Relaxed structures: Pm-3m CsPbBr3(110) on Fd-3m Ge(110)

1 cell of CsPbBr3(110) on 2 of Ge(110), with [001] along [001]; the film is strained by −3.8% and −3.8% in the plane and +4.0% along its normal. The learned potential PET-MAD placed the film on the substrate, for up to three pairs of terminations. DFT then relaxed up to 6 Å on each side of the interface, with the rest of the substrate held and the rest of the film rigid, and the same atoms of each slab alone.

The interface (15 Br, 5 Cs, 44 Ge, 4 H and 5 Pb atoms), relaxed in r2SCAN+rVV10:
73
Lattice="0 5.658 0 -8.0016 0 0 0 0 57.6" pbc="T T F"
H -7.991 1.942 7.296
H -3.99 1.942 7.296
H -6 5.136 7.292
H -1.999 5.136 7.292
Ge -7.998 2.852 8.538
Ge -3.997 2.852 8.538
Ge -5.997 4.229 8.537
Ge -1.997 4.229 8.537
Ge -5.998 0.001 10.509
Ge -1.997 0.001 10.509
Ge -7.998 1.418 10.509
Ge -3.997 1.418 10.509
Ge -8 2.829 12.511
Ge -3.999 2.829 12.511
Ge -5.999 4.246 12.511
Ge -1.998 4.246 12.511
Ge -6.001 0 14.512
Ge -2 0 14.512
Ge -4.001 1.415 14.512
Ge 0 1.415 14.512
Ge -4.001 2.829 16.512
Ge 0 2.829 16.512
Ge -6.001 4.244 16.512
Ge -2 4.244 16.512
Ge -6.001 0 18.513
Ge -2 0 18.513
Ge -4.001 1.415 18.513
Ge 0 1.415 18.513
Ge -4.001 2.829 20.513
Ge 0 2.829 20.513
Ge -6.001 4.244 20.513
Ge -2 4.244 20.513
Ge -6.001 0 22.514
Ge -2 0 22.514
Ge -4.001 1.415 22.514
Ge 0 1.415 22.514
Ge -3.993 2.826 24.513
Ge -0.02 2.819 24.529
Ge -6.01 4.225 24.505
Ge -2.001 4.269 24.539
Ge -6.035 0.03 26.514
Ge -3.967 1.375 26.491
Ge -0.042 1.441 26.556
Ge -1.988 5.558 26.642
Ge -6.152 3.941 28.2
Ge -3.894 3.027 28.347
Ge -0.159 2.663 28.738
Ge -1.91 4.474 28.892
Br -4.275 1.44 30.245
Pb -7.205 1.493 31.341
Br -6.979 4.231 32.033
Cs -3.356 4.277 32.404
Br -1.314 1.449 33.455
Br -5.354 1.421 34.1
Pb -3.049 1.433 35.944
Cs -7.049 4.262 35.944
Br -3.049 4.262 35.944
Br -5.049 1.433 38.106
Br -1.048 1.433 38.106
Pb -7.049 1.433 40.269
Br -7.049 4.262 40.269
Cs -3.049 4.262 40.269
Br -5.049 1.433 42.431
Br -1.048 1.433 42.431
Pb -3.049 1.433 44.593
Cs -7.049 4.262 44.593
Br -3.049 4.262 44.593
Br -5.352 1.433 46.551
Br -1.119 1.431 46.813
Cs -3.021 4.263 48.308
Br -7.03 4.26 48.515
Pb -6.676 1.431 49.086
Br -4.179 1.433 50.315

The strained slab of Pm-3m CsPbBr3(110) alone (15 Br, 5 Cs and 5 Pb atoms), relaxed in r2SCAN+rVV10:
25
Lattice="0 5.658 0 -8.0016 0 0 0 0 33.6" pbc="T T F"
Br -4.203 1.424 6.757
Pb -6.706 1.425 7.994
Br -7.03 4.255 8.569
Cs -3.081 4.251 8.759
Br -1.137 1.433 10.233
Br -5.366 1.429 10.525
Pb -3.048 1.426 12.472
Cs -7.049 4.255 12.472
Br -3.048 4.255 12.472
Br -5.049 1.426 14.634
Br -1.048 1.426 14.634
Pb -7.049 1.426 16.797
Br -7.049 4.255 16.797
Cs -3.048 4.255 16.797
Br -5.049 1.426 18.959
Br -1.048 1.426 18.959
Pb -3.048 1.426 21.121
Cs -7.049 4.255 21.121
Br -3.048 4.255 21.121
Br -5.352 1.426 23.079
Br -1.119 1.423 23.341
Cs -3.021 4.255 24.836
Br -7.03 4.252 25.043
Pb -6.675 1.424 25.613
Br -4.178 1.425 26.843
